Relaxed point defects in In6S7 (P21/m)

Each is one defect in a periodic cell, named by the atoms that it adds and removes. Nearby atoms may have rearranged, and its site needn't be the most stable one. Unless it was free, the lattice is the bulk crystal's, which may come from another functional.

One interstitial In atom (In37S42, charge -3), relaxed in r2SCAN:
79
Lattice="-9.1677 3.9061 0.0056 0 11.7183 0 3.6003 3.9061 -17.0132" pbc="T T T"
In 0.407 6.854 -16.481
In 0.43 10.777 -16.483
S -4.154 11.167 -16.494
S -4.144 14.642 -16.47
In 0.466 14.615 -16.504
S -4.145 18.125 -16.509
In -3.372 8.782 -15.495
S -0.994 12.724 -15.513
S -0.965 16.567 -15.511
In 3.068 4.873 -15.186
In -5.734 12.735 -15.237
In -5.713 16.563 -15.242
S -0.83 8.821 -15.11
S 2.046 10.758 -14.318
S 1.954 6.917 -14.242
S 1.963 14.544 -14.236
S -4.079 12.705 -13.152
In -1.32 14.666 -13.226
S -4.055 16.55 -13.156
In -1.154 6.759 -13.03
In -1.205 10.878 -13.018
S -3.715 8.77 -12.753
In -4.95 6.776 -11.811
In -4.96 10.753 -11.799
In -5.015 14.634 -11.823
S 0.352 4.871 -11.291
S 0.291 8.803 -11.304
S 0.345 12.733 -11.259
In 1.832 2.95 -10.36
In 1.79 6.847 -10.39
In 1.785 10.76 -10.362
S -2.886 6.785 -9.995
S -2.893 10.787 -9.996
S -2.914 14.651 -10.031
In -1.261 4.874 -9.228
In -1.282 8.786 -9.241
In -1.268 12.715 -9.218
S -5.801 8.777 -8.686
S -5.83 12.694 -8.686
S -5.83 16.596 -8.68
S 0.291 2.951 -8.273
S 0.312 6.833 -8.282
S 0.296 10.734 -8.276
In -4.213 6.817 -7.721
In -4.218 10.748 -7.72
In -4.225 14.641 -7.747
S -2.594 8.784 -6.957
S -2.605 4.866 -6.917
S -2.599 12.699 -6.935
In -7.249 8.778 -6.578
In -7.268 12.678 -6.567
In -7.274 16.578 -6.559
S -5.809 6.818 -5.661
S -5.809 10.734 -5.664
S -5.799 14.635 -5.658
In -0.465 4.905 -5.174
In -0.508 8.793 -5.196
In -0.52 12.701 -5.182
In -4.004 4.889 -3.997
S -1.538 2.963 -3.947
S -1.508 6.844 -3.923
In -4.137 8.796 -3.889
S -1.539 10.728 -3.935
In -4.149 12.714 -3.87
S -7.877 4.882 -2.855
S -7.765 8.791 -2.717
S -7.724 12.661 -2.731
In -0.036 2.962 -1.754
In 0.008 10.69 -1.792
S -4.641 2.837 -1.652
In 0.024 6.838 -1.736
S -4.632 6.943 -1.653
S -4.7 10.729 -1.624
In -6.062 4.897 -1.116
S -1.571 0.963 -0.599
In -6.143 8.849 -0.623
S -1.568 8.766 -0.574
In -6.129 12.62 -0.618
S -1.632 4.915 -0.524

One interstitial In atom (In37S42, charge -2, atomic moments summing to 0.6 μB), loosely relaxed in r2SCAN:
79
Lattice="-9.1677 3.9061 0.0056 0 11.7183 0 3.6003 3.9061 -17.0132" pbc="T T T"
In 0.367 6.864 -16.487
In 0.39 10.778 -16.494
S -4.209 11.171 -16.516
S -4.203 14.641 -16.506
In 0.427 14.611 -16.534
S -4.193 18.118 -16.521
In -3.426 8.784 -15.503
S -1.033 12.724 -15.537
S -0.99 16.568 -15.537
In 3.022 4.869 -15.181
In -5.783 12.737 -15.242
In -5.769 16.566 -15.245
S -0.878 8.827 -15.129
S 1.96 10.758 -14.379
S 1.865 6.918 -14.308
S 1.863 14.542 -14.303
In -1.3 14.665 -13.239
S -4.142 12.698 -13.146
S -4.124 16.552 -13.149
In -1.168 6.759 -13.044
In -1.21 10.877 -13.032
S -3.752 8.772 -12.74
In -4.874 6.768 -11.708
In -4.896 10.76 -11.703
In -4.935 14.629 -11.733
S 0.353 4.87 -11.307
S 0.286 8.799 -11.323
S 0.349 12.733 -11.276
In 1.839 2.951 -10.405
In 1.793 6.848 -10.437
In 1.793 10.758 -10.422
S -2.854 6.781 -9.968
S -2.864 10.789 -9.971
S -2.893 14.65 -10.014
In -1.222 4.874 -9.212
In -1.242 8.787 -9.224
In -1.229 12.712 -9.203
S -5.753 8.776 -8.66
S -5.775 12.687 -8.661
S -5.779 16.599 -8.66
S 0.344 2.948 -8.3
S 0.365 6.834 -8.307
S 0.352 10.734 -8.309
In -4.194 6.82 -7.696
In -4.196 10.748 -7.694
In -4.207 14.642 -7.722
S -2.57 4.867 -6.913
S -2.556 8.787 -6.946
S -2.561 12.705 -6.925
In -7.221 8.777 -6.571
In -7.24 12.678 -6.566
In -7.249 16.575 -6.562
S -5.789 6.816 -5.643
S -5.789 10.735 -5.644
S -5.778 14.635 -5.641
In -0.441 4.904 -5.163
In -0.475 8.8 -5.175
In -0.488 12.703 -5.16
In -3.992 4.881 -3.993
S -1.523 2.968 -3.923
S -1.496 6.847 -3.91
In -4.109 8.79 -3.898
S -1.53 10.731 -3.912
In -4.12 12.699 -3.877
S -7.888 4.887 -2.838
S -7.779 8.795 -2.72
S -7.734 12.676 -2.731
In -0.041 2.965 -1.757
In 0.014 6.848 -1.753
In -0.003 10.695 -1.785
S -4.638 2.836 -1.643
S -4.64 6.94 -1.644
S -4.714 10.73 -1.631
In -6.065 4.892 -1.103
S -1.584 0.955 -0.613
In -6.171 8.849 -0.633
S -1.604 8.762 -0.6
In -6.151 12.622 -0.624
S -1.668 4.905 -0.542

One interstitial S atom (In36S43, charge +2), relaxed in r2SCAN:
79
Lattice="-9.1677 3.9061 0.0056 0 11.7183 0 3.6003 3.9061 -17.0132" pbc="T T T"
In 0.745 6.8 -16.484
S -3.929 10.676 -16.474
In 0.772 10.751 -16.528
In 0.699 14.686 -16.503
S -3.957 18.515 -16.508
S -3.923 14.616 -16.381
S -0.696 12.656 -15.523
S -0.749 16.609 -15.516
S -0.81 8.615 -15.355
In -5.48 8.707 -15.339
In -5.531 12.652 -15.263
In -5.581 16.504 -15.249
S 2.239 14.603 -14.471
S 2.313 6.755 -14.427
S 2.13 10.652 -14.404
In -1.935 14.793 -13.764
In -1.323 11.153 -13.242
In -1.375 7.673 -13.075
S -3.88 8.592 -13.104
S -4.056 12.649 -13.111
S -4.178 16.544 -13.068
S -1.096 5.293 -11.966
S 0.923 5.022 -11.935
In -4.895 10.667 -11.76
In -5.05 6.778 -11.722
In -5.071 14.551 -11.744
S 0.18 8.736 -11.399
S 0.143 12.799 -11.437
In 1.661 2.961 -10.453
In 1.628 10.924 -10.506
In 1.852 6.875 -10.313
S -2.969 10.72 -9.973
S -3.141 14.62 -9.989
S -3.18 6.921 -9.896
In -1.368 12.713 -9.295
In -1.599 4.95 -9.236
In -1.349 8.796 -9.207
S -5.987 8.83 -8.593
S -5.969 12.603 -8.589
S -6.015 16.603 -8.646
S 0.068 3.083 -8.534
S 0.1 6.761 -8.48
S 0.216 10.743 -8.426
In -4.417 6.85 -7.651
In -4.316 10.733 -7.678
In -4.372 14.629 -7.709
S -2.661 12.706 -6.96
S -2.748 4.881 -6.895
S -2.669 8.773 -6.899
In -7.329 16.546 -6.477
In -7.333 8.8 -6.439
In -7.274 12.634 -6.403
S -5.9 6.815 -5.595
S -5.85 14.623 -5.617
S -5.795 10.693 -5.544
In -0.66 4.884 -5.253
In -0.625 8.752 -5.255
In -0.648 12.7 -5.271
In -4.18 8.731 -3.851
S -1.349 2.924 -3.791
In -4.18 4.866 -3.812
S -1.337 6.825 -3.771
S -1.332 10.721 -3.82
In -4.131 12.687 -3.803
S -7.375 4.874 -2.641
S -7.362 12.682 -2.591
S -7.385 8.773 -2.546
In 0.335 2.893 -1.804
In 0.351 6.845 -1.772
In 0.338 10.745 -1.839
S -4.421 2.925 -1.505
S -4.436 10.675 -1.513
S -4.442 6.68 -1.421
S -1.257 0.91 -0.6
S -1.229 8.693 -0.567
In -5.948 4.778 -0.495
S -1.268 4.807 -0.519
In -5.852 8.711 -0.516
In -5.838 12.668 -0.547

One interstitial S atom (In36S43, charge +4), loosely relaxed in r2SCAN:
79
Lattice="-9.1677 3.9061 0.0056 0 11.7183 0 3.6003 3.9061 -17.0132" pbc="T T T"
In 0.528 6.641 -16.818
In 0.495 10.936 -16.572
In 0.461 14.673 -16.558
S -4.18 18.635 -16.594
S -4.222 10.702 -16.506
S -4.238 14.66 -16.471
S -0.9 8.605 -15.848
S -1.051 12.78 -15.601
S -0.901 16.621 -15.49
In -5.768 12.761 -15.263
In -5.733 8.676 -15.23
In -5.859 16.559 -15.15
S 1.93 6.829 -14.566
S 1.832 10.694 -14.439
S 1.902 14.627 -14.427
S -1.893 7.956 -14.197
S -4.249 12.706 -13.186
In -1.425 14.633 -13.187
S -4.179 16.635 -13.206
In -0.052 6.795 -13.037
S -4.454 8.859 -13.036
In -1.439 10.745 -13.013
In -4.957 14.692 -11.757
In -4.966 6.807 -11.703
In -5.059 10.855 -11.648
S 0.219 4.984 -11.378
S 0.276 8.748 -11.353
S 0.214 12.718 -11.404
In 1.743 10.826 -10.487
In 1.746 2.825 -10.447
In 1.826 6.876 -10.137
S -3.025 6.869 -9.97
S -2.972 10.774 -10.04
S -2.984 14.68 -10.035
In -1.281 12.725 -9.294
In -1.375 4.935 -9.248
In -1.34 8.817 -9.245
S -5.829 12.698 -8.54
S 0.261 3.036 -8.432
S -5.861 8.904 -8.426
S 0.273 10.723 -8.426
S -5.885 16.573 -8.444
S 0.169 6.875 -8.274
In -4.23 14.657 -7.691
In -4.287 6.852 -7.639
In -4.201 10.798 -7.643
S -2.555 12.737 -7.002
S -2.623 4.9 -6.918
S -2.624 8.818 -6.915
In -7.355 12.731 -6.547
In -7.283 8.693 -6.357
In -7.229 16.616 -6.288
S -5.734 6.841 -5.479
S -5.714 14.533 -5.472
S -5.718 10.893 -5.425
In -0.646 12.72 -5.253
In -0.626 4.902 -5.232
In -0.614 8.837 -5.24
S -1.478 2.943 -3.86
In -4.033 4.883 -3.812
S -1.435 6.867 -3.848
In -4.094 8.823 -3.776
S -1.487 10.778 -3.849
In -5.312 12.667 -3.604
S -7.627 4.936 -2.761
S -7.586 8.809 -2.629
S -7.66 12.666 -2.549
In 0.112 10.826 -1.879
S -4.748 2.736 -1.765
In 0.115 2.971 -1.841
In 0.046 6.751 -1.764
S -4.728 10.868 -1.614
S -4.646 6.803 -1.541
In -6.224 4.892 -0.712
S -1.437 0.917 -0.556
S -1.49 4.851 -0.563
In -6.146 8.767 -0.581
S -1.425 8.803 -0.555
In -6.213 12.685 -0.316

One interstitial S atom (In36S43, charge -2), relaxed in r2SCAN:
79
Lattice="-9.1677 3.9061 0.0056 0 11.7183 0 3.6003 3.9061 -17.0132" pbc="T T T"
S -4.144 18.472 -16.657
In 0.52 6.82 -16.576
In 0.52 10.741 -16.573
S -4.148 10.797 -16.644
S -4.078 14.608 -16.57
In 0.506 14.629 -16.564
S -0.892 8.777 -15.566
S -0.936 12.68 -15.559
S -0.943 16.596 -15.564
In -5.74 8.776 -15.463
In -5.707 12.671 -15.338
In -5.703 16.589 -15.328
S 2.028 6.796 -14.514
S 2.015 10.719 -14.487
S 2.013 14.666 -14.523
S -3.683 8.748 -13.934
In -1.394 6.857 -13.318
In -1.442 10.737 -13.279
In -1.423 14.654 -13.312
S -4.171 12.633 -13.124
S -4.184 16.592 -13.097
S -4.928 8.729 -12.328
In -4.941 14.606 -11.722
S 0.179 4.886 -11.394
S 0.161 8.83 -11.381
S 0.158 12.66 -11.395
In -4.998 6.387 -11.269
In -5.016 11.067 -11.35
In 1.563 2.92 -10.551
In 1.691 10.749 -10.554
In 1.563 6.868 -10.531
S -2.906 14.632 -10.017
S -2.842 6.83 -9.948
S -2.894 10.756 -9.947
In -1.272 4.866 -9.206
In -1.212 8.809 -9.151
In -1.274 12.693 -9.209
S -5.656 16.554 -8.66
S -5.714 8.764 -8.644
S -5.729 12.719 -8.6
S 0.307 2.916 -8.334
S 0.353 6.816 -8.308
S 0.389 10.775 -8.344
In -4.196 14.625 -7.664
In -4.191 6.827 -7.646
In -4.221 10.736 -7.65
S -2.545 4.858 -6.888
S -2.564 8.792 -6.866
S -2.543 12.687 -6.888
In -7.209 8.77 -6.572
In -7.218 16.569 -6.59
In -7.175 12.683 -6.489
S -5.783 6.816 -5.619
S -5.774 10.703 -5.589
S -5.759 14.646 -5.571
In -0.463 4.881 -5.195
In -0.472 8.788 -5.194
In -0.449 12.703 -5.15
S -1.469 2.952 -3.856
In -4.111 4.881 -3.864
S -1.433 6.836 -3.88
S -1.462 10.724 -3.858
In -4.035 8.755 -3.832
In -4.103 12.707 -3.847
S -7.634 4.871 -2.792
S -7.6 8.81 -2.772
S -7.59 12.641 -2.764
In 0.166 2.947 -1.889
In 0.169 10.698 -1.896
In 0.139 6.818 -1.825
S -4.598 2.894 -1.616
S -4.626 6.834 -1.603
S -4.596 10.72 -1.604
S -1.477 0.957 -0.696
S -1.479 4.889 -0.667
S -1.479 8.731 -0.679
In -6.086 4.86 -0.634
In -6.09 8.788 -0.624
In -6.082 12.663 -0.624

One interstitial S atom (In36S43, charge +3, atomic moments summing to 0.7 μB), loosely relaxed in r2SCAN:
79
Lattice="-9.1677 3.9061 0.0056 0 11.7183 0 3.6003 3.9061 -17.0132" pbc="T T T"
In 0.798 6.845 -16.471
S -3.921 10.711 -16.472
In 0.783 10.743 -16.466
In 0.742 14.72 -16.477
S -3.944 18.543 -16.516
S -3.892 14.663 -16.308
S -0.755 12.794 -15.399
S -0.792 16.634 -15.43
S -0.789 8.639 -15.32
In -5.441 8.723 -15.314
In -5.497 12.67 -15.249
In -5.573 16.551 -15.249
S 2.327 6.781 -14.406
S 2.149 10.686 -14.374
S 2.249 14.627 -14.441
In -2.193 14.786 -14.15
In -1.294 11.052 -13.214
In -1.393 7.462 -13.134
S -3.838 8.591 -13.119
S -3.955 12.736 -13.122
S -4.124 16.507 -13.073
S -1.055 5.095 -11.979
S 0.983 4.946 -11.924
In -4.875 10.696 -11.765
In -5.028 6.791 -11.736
In -5.068 14.554 -11.7
S 0.109 8.688 -11.469
S 0.123 12.77 -11.449
In 1.609 10.904 -10.505
In 1.687 2.879 -10.432
In 1.793 6.896 -10.369
S -2.976 10.714 -9.99
S -3.152 14.594 -9.973
S -3.169 6.89 -9.927
In -1.582 4.916 -9.265
In -1.365 12.69 -9.28
In -1.372 8.762 -9.234
S -5.973 8.806 -8.617
S -5.98 12.592 -8.603
S -6.03 16.591 -8.644
S 0.073 3.046 -8.532
S 0.094 6.744 -8.497
S 0.2 10.695 -8.448
In -4.414 6.842 -7.67
In -4.334 10.717 -7.693
In -4.377 14.609 -7.697
S -2.751 4.871 -6.908
S -2.686 8.776 -6.919
S -2.667 12.685 -6.95
In -7.34 8.789 -6.47
In -7.335 16.544 -6.461
In -7.293 12.629 -6.411
S -5.9 6.809 -5.606
S -5.813 10.69 -5.56
S -5.851 14.615 -5.61
In -0.67 4.874 -5.286
In -0.658 8.776 -5.282
In -0.662 12.7 -5.266
In -4.238 8.742 -3.858
S -1.329 2.933 -3.774
In -4.223 4.874 -3.829
S -1.382 6.827 -3.816
S -1.337 10.732 -3.796
In -4.144 12.664 -3.844
S -7.342 4.893 -2.599
S -7.377 12.685 -2.575
S -7.364 8.834 -2.532
In 0.272 6.862 -1.861
In 0.373 2.934 -1.815
In 0.349 10.764 -1.836
S -4.382 2.924 -1.45
S -4.42 10.71 -1.451
S -4.426 6.757 -1.343
S -1.236 0.957 -0.551
In -5.904 4.803 -0.453
S -1.22 4.893 -0.497
S -1.233 8.687 -0.53
In -5.858 8.751 -0.475
In -5.839 12.704 -0.542

One interstitial S atom (In36S43, charge +1, atomic moments summing to 0.7 μB), loosely relaxed in r2SCAN:
79
Lattice="-9.1677 3.9061 0.0056 0 11.7183 0 3.6003 3.9061 -17.0132" pbc="T T T"
In 0.739 6.92 -16.484
S -3.925 10.774 -16.472
In 0.714 10.766 -16.51
In 0.724 14.691 -16.5
S -3.923 18.571 -16.473
S -3.909 14.696 -16.387
S -0.763 8.844 -15.479
S -0.744 16.651 -15.461
S -0.769 12.762 -15.446
In -5.512 12.713 -15.26
In -5.558 16.585 -15.269
In -5.522 8.789 -15.246
S 2.216 14.621 -14.456
S 2.246 6.875 -14.411
S 2.163 10.733 -14.427
In -2.093 14.772 -13.98
In -1.514 7.026 -13.37
In -1.358 10.853 -13.216
S -4.037 8.755 -13.123
S -4.005 12.77 -13.111
S -4.115 16.542 -13.081
S -0.993 4.675 -11.753
S 1.036 4.819 -11.802
In -4.966 10.756 -11.781
In -4.992 6.828 -11.735
In -5.087 14.606 -11.677
S 0.129 8.677 -11.466
S 0.135 12.742 -11.443
In 1.501 10.741 -10.614
In 1.753 2.757 -10.374
In 1.751 6.923 -10.398
S -3.001 10.718 -10.005
S -3.101 6.857 -9.94
S -3.185 14.556 -9.918
In -1.354 8.756 -9.276
In -1.36 12.668 -9.287
In -1.523 4.849 -9.202
S -5.931 8.779 -8.599
S -5.974 12.61 -8.571
S -5.977 16.597 -8.592
S 0.118 2.969 -8.457
S 0.125 6.734 -8.465
S 0.212 10.7 -8.439
In -4.38 6.83 -7.682
In -4.329 10.711 -7.707
In -4.388 14.583 -7.665
S -2.72 4.856 -6.881
S -2.656 8.773 -6.93
S -2.656 12.665 -6.931
In -7.312 8.784 -6.465
In -7.297 12.637 -6.409
In -7.309 16.571 -6.437
S -5.855 6.824 -5.571
S -5.813 10.702 -5.563
S -5.851 14.62 -5.568
In -0.636 4.884 -5.27
In -0.651 8.789 -5.277
In -0.646 12.702 -5.272
S -1.324 2.935 -3.785
In -4.194 4.902 -3.836
S -1.348 6.84 -3.802
In -4.184 8.801 -3.848
S -1.319 10.749 -3.793
In -4.132 12.69 -3.839
S -7.364 4.914 -2.585
S -7.369 8.838 -2.57
S -7.376 12.729 -2.584
In 0.349 2.963 -1.789
In 0.319 6.881 -1.819
In 0.335 10.783 -1.783
S -4.405 2.941 -1.505
S -4.443 6.854 -1.497
S -4.436 10.758 -1.487
S -1.244 8.756 -0.555
S -1.219 0.979 -0.533
In -5.878 4.881 -0.502
S -1.221 4.901 -0.537
In -5.874 8.786 -0.501
In -5.861 12.745 -0.526

One interstitial S atom (In36S43, charge -1, atomic moments summing to 0.6 μB), relaxed in r2SCAN:
79
Lattice="-9.1677 3.9061 0.0056 0 11.7183 0 3.6003 3.9061 -17.0132" pbc="T T T"
S -4.115 18.464 -16.654
In 0.531 6.818 -16.575
In 0.535 10.743 -16.565
S -4.12 10.815 -16.64
In 0.516 14.628 -16.554
S -4.088 14.627 -16.537
S -0.898 8.775 -15.575
S -0.935 12.677 -15.552
S -0.936 16.598 -15.563
In -5.749 8.776 -15.473
In -5.705 12.672 -15.334
In -5.701 16.585 -15.327
S 2.035 6.8 -14.517
S 2.026 10.72 -14.48
S 2.031 14.655 -14.521
S -3.7 8.753 -13.962
In -1.421 6.831 -13.311
In -1.476 10.75 -13.273
In -1.422 14.646 -13.297
S -4.17 12.643 -13.138
S -4.171 16.593 -13.13
S -4.947 8.748 -12.363
In -4.963 14.618 -11.743
S 0.196 4.871 -11.394
S 0.151 8.827 -11.389
In -5.034 11.075 -11.368
S 0.154 12.66 -11.407
In -5.014 6.418 -11.328
In 1.563 2.898 -10.53
In 1.552 6.868 -10.528
In 1.677 10.748 -10.541
S -2.883 6.802 -9.964
S -2.919 10.763 -9.96
S -2.936 14.631 -10.024
In -1.282 4.854 -9.223
In -1.233 8.804 -9.188
In -1.282 12.692 -9.228
S -5.752 8.76 -8.633
S -5.763 12.719 -8.578
S -5.731 16.546 -8.595
S 0.346 10.762 -8.357
S 0.283 2.911 -8.338
S 0.305 6.822 -8.333
In -4.218 6.817 -7.659
In -4.245 10.731 -7.665
In -4.221 14.628 -7.667
S -2.561 4.857 -6.904
S -2.567 8.788 -6.91
S -2.561 12.684 -6.907
In -7.203 8.762 -6.537
In -7.18 12.685 -6.459
In -7.197 16.558 -6.493
S -5.769 6.819 -5.59
S -5.766 10.706 -5.581
S -5.748 14.631 -5.537
In -0.49 4.891 -5.24
In -0.504 8.782 -5.241
In -0.505 12.702 -5.23
S -1.416 2.946 -3.874
S -1.409 6.837 -3.884
S -1.414 10.733 -3.875
In -4.085 4.886 -3.839
In -4.065 8.771 -3.826
In -4.088 12.696 -3.836
S -7.557 4.875 -2.735
S -7.556 8.824 -2.747
S -7.55 12.636 -2.743
In 0.205 2.952 -1.893
In 0.21 10.702 -1.901
In 0.162 6.823 -1.82
S -4.583 2.903 -1.605
S -4.6 6.834 -1.592
S -4.582 10.721 -1.588
S -1.451 0.957 -0.699
S -1.444 4.888 -0.654
S -1.447 8.738 -0.652
In -6.051 4.866 -0.623
In -6.071 8.787 -0.613
In -6.065 12.67 -0.618

In in place of one S atom (In37S41, charge +1), relaxed in r2SCAN:
78
Lattice="-9.1677 3.9061 0.0056 0 11.7183 0 3.6003 3.9061 -17.0132" pbc="T T T"
S -3.907 10.914 -16.57
S -3.895 18.414 -16.581
In 0.659 6.843 -16.427
In 0.667 10.762 -16.445
In 0.692 14.638 -16.399
S -3.956 14.664 -16.378
S -0.879 8.82 -15.511
S -0.794 12.695 -15.446
S -0.817 16.643 -15.357
In -5.542 8.81 -15.257
In -5.531 12.668 -15.263
In -5.515 16.612 -15.273
S 2.174 6.851 -14.379
S 2.21 10.738 -14.422
S 2.206 14.629 -14.388
In -3.058 8.669 -13.924
In -2.115 14.424 -13.778
In -1.733 6.226 -13.179
S -4.211 12.523 -12.954
S -4.204 16.731 -12.946
In -1.778 10.813 -12.519
In -5.047 7.281 -11.752
In -5.207 10.338 -11.695
In -5.093 14.615 -11.67
S -0.177 4.966 -11.567
S -0.159 12.613 -11.587
S -0.014 8.836 -11.463
In 1.564 2.877 -10.553
In 1.417 6.865 -10.608
In 1.481 10.746 -10.63
S -3.092 6.897 -9.969
S -3.066 10.722 -10.024
S -3.123 14.646 -9.984
In -1.484 4.924 -9.285
In -1.394 8.798 -9.197
In -1.439 12.711 -9.226
S -5.934 8.783 -8.593
S -5.926 12.676 -8.617
S -5.96 16.648 -8.595
S 0.096 2.972 -8.508
S 0.142 6.832 -8.417
S 0.186 10.788 -8.445
In -4.389 6.851 -7.689
In -4.412 10.746 -7.661
In -4.417 14.653 -7.714
S -2.711 4.889 -6.928
S -2.699 8.829 -6.902
S -2.703 12.7 -6.919
In -7.326 12.689 -6.493
In -7.298 8.784 -6.438
In -7.294 16.608 -6.436
S -5.885 10.753 -5.56
S -5.87 14.643 -5.587
S -5.837 6.849 -5.541
In -0.648 4.913 -5.289
In -0.632 8.824 -5.259
In -0.647 12.737 -5.28
In -4.141 4.877 -3.869
S -1.362 2.965 -3.804
S -1.378 6.862 -3.822
In -4.169 8.817 -3.843
S -1.355 10.784 -3.806
In -4.202 12.688 -3.835
S -7.424 12.677 -2.669
S -7.436 4.906 -2.606
S -7.431 8.873 -2.639
In 0.308 2.999 -1.814
In 0.273 6.875 -1.793
In 0.307 10.724 -1.822
S -4.401 2.897 -1.493
S -4.402 6.874 -1.521
S -4.431 10.793 -1.41
In -5.853 4.896 -0.639
S -1.233 0.951 -0.49
S -1.306 4.883 -0.518
In -5.895 8.793 -0.547
S -1.286 8.763 -0.54
In -5.931 12.712 -0.528

In in place of one S atom (In37S41, charge +3), relaxed in r2SCAN:
78
Lattice="-9.1677 3.9061 0.0056 0 11.7183 0 3.6003 3.9061 -17.0132" pbc="T T T"
In 0.438 6.85 -16.596
In 0.474 10.757 -16.594
S -4.275 10.689 -16.401
S -4.237 14.647 -16.419
In 0.443 14.63 -16.398
S -4.208 18.63 -16.446
S -1.035 8.797 -15.588
In -5.876 8.778 -15.54
S -1.012 12.639 -15.382
S -1.003 16.648 -15.409
In -5.79 12.676 -15.194
In -5.76 16.624 -15.195
S 1.885 6.768 -14.422
S 1.841 10.741 -14.404
S 2.009 14.725 -14.38
In -0.688 6.585 -13.171
In -2.597 8.756 -13.209
In -0.7 10.957 -13.171
S -4.21 12.659 -13.162
In -1.657 14.643 -13.206
S -4.162 16.634 -13.173
In -4.869 7.012 -11.858
In -4.947 10.69 -11.701
In -4.995 14.67 -11.745
S 0.244 12.67 -11.477
S 0.247 4.934 -11.41
S 0.367 8.738 -11.363
In 1.835 2.963 -10.418
In 1.76 10.745 -10.398
In 1.768 6.805 -10.276
S -2.946 6.865 -10.054
S -2.924 10.701 -10.06
S -2.984 14.648 -10.074
In -1.342 4.892 -9.291
In -1.321 12.687 -9.304
In -1.258 8.776 -9.241
S -5.879 12.642 -8.661
S -5.896 16.64 -8.666
S -5.935 8.778 -8.646
S 0.21 2.927 -8.486
S 0.25 10.763 -8.388
S 0.197 6.812 -8.305
In -4.278 14.641 -7.761
In -4.277 6.835 -7.736
In -4.264 10.735 -7.719
S -2.645 4.879 -6.983
S -2.64 8.788 -6.971
S -2.628 12.704 -6.999
In -7.261 12.672 -6.482
In -7.253 16.601 -6.486
In -7.257 8.765 -6.445
S -5.788 14.639 -5.67
S -5.773 6.827 -5.617
S -5.802 10.725 -5.628
In -0.608 4.891 -5.283
In -0.596 8.799 -5.273
In -0.595 12.723 -5.294
S -1.462 2.945 -3.87
In -4.135 4.876 -3.861
S -1.424 10.76 -3.879
S -1.428 6.846 -3.847
In -4.147 8.803 -3.812
In -4.151 12.645 -3.805
S -7.63 4.905 -2.627
S -7.607 8.788 -2.518
S -7.595 12.698 -2.544
In 0.086 2.932 -1.809
In 0.119 6.85 -1.777
In 0.111 10.75 -1.819
S -4.705 2.89 -1.564
S -4.709 6.874 -1.533
S -4.675 10.727 -1.39
S -1.611 0.96 -0.685
In -6.116 4.865 -0.622
S -1.502 4.865 -0.488
In -6.125 8.791 -0.461
S -1.482 8.808 -0.477
In -6.119 12.69 -0.481

In in place of one S atom (In37S41, charge +5), relaxed in r2SCAN:
78
Lattice="-9.1677 3.9061 0.0056 0 11.7183 0 3.6003 3.9061 -17.0132" pbc="T T T"
In 0.305 6.836 -16.632
In 0.399 10.812 -16.635
S -4.392 10.704 -16.462
S -4.333 14.643 -16.46
In 0.356 14.581 -16.493
S -4.298 18.661 -16.498
S -1.153 8.859 -15.735
In 3.182 4.821 -15.576
S -1.106 16.56 -15.604
S -1.048 12.646 -15.392
In -5.896 12.692 -15.208
In -5.848 16.663 -15.168
S 1.801 6.768 -14.5
S 1.783 10.748 -14.425
S 1.887 14.725 -14.394
In -2.608 8.762 -13.379
S -4.23 12.694 -13.228
In -1.506 14.716 -13.184
S -4.162 16.6 -13.231
In -0.662 10.925 -13.08
In -0.552 6.721 -13.043
In -4.749 6.963 -11.86
In -4.836 10.787 -11.669
In -4.904 14.669 -11.729
S 0.327 12.677 -11.453
S 0.35 4.955 -11.393
S 0.472 8.743 -11.333
In 1.93 2.986 -10.448
In 1.855 10.788 -10.377
In 1.894 6.809 -10.238
S -2.85 6.852 -10.063
S -2.823 10.722 -10.048
S -2.924 14.636 -10.035
In -1.259 4.889 -9.29
In -1.154 8.774 -9.261
In -1.221 12.69 -9.289
S -5.782 8.769 -8.618
S 0.324 2.949 -8.49
S -5.768 12.561 -8.476
S -5.79 16.691 -8.514
S 0.373 10.75 -8.354
S 0.304 6.793 -8.29
In -4.134 6.849 -7.699
In -4.107 10.699 -7.668
In -4.19 14.647 -7.699
S -2.557 4.884 -6.97
S -2.5 8.773 -7.01
S -2.523 12.699 -6.989
In -7.306 8.755 -6.601
In -7.201 12.706 -6.354
In -7.183 16.529 -6.382
S -5.662 14.625 -5.559
S -5.682 6.959 -5.477
S -5.679 10.562 -5.475
In -0.557 4.91 -5.252
In -0.557 12.699 -5.259
In -0.579 8.778 -5.221
S -1.485 2.946 -3.919
S -1.475 6.84 -3.863
S -1.49 10.736 -3.923
In -4.024 4.916 -3.808
In -4.011 12.636 -3.76
In -5.392 8.771 -3.588
S -7.734 4.914 -2.695
S -7.713 12.693 -2.596
S -7.735 8.777 -2.508
In -0.067 2.863 -1.808
In -0.032 6.901 -1.756
In 0.016 10.759 -1.849
S -4.778 2.894 -1.651
S -4.833 6.998 -1.635
S -4.806 10.556 -1.583
In -6.235 4.841 -0.728
S -1.718 12.663 -0.741
In -6.192 12.648 -0.619
S -1.596 4.897 -0.542
S -1.55 8.811 -0.472
In -6.321 8.788 -0.279
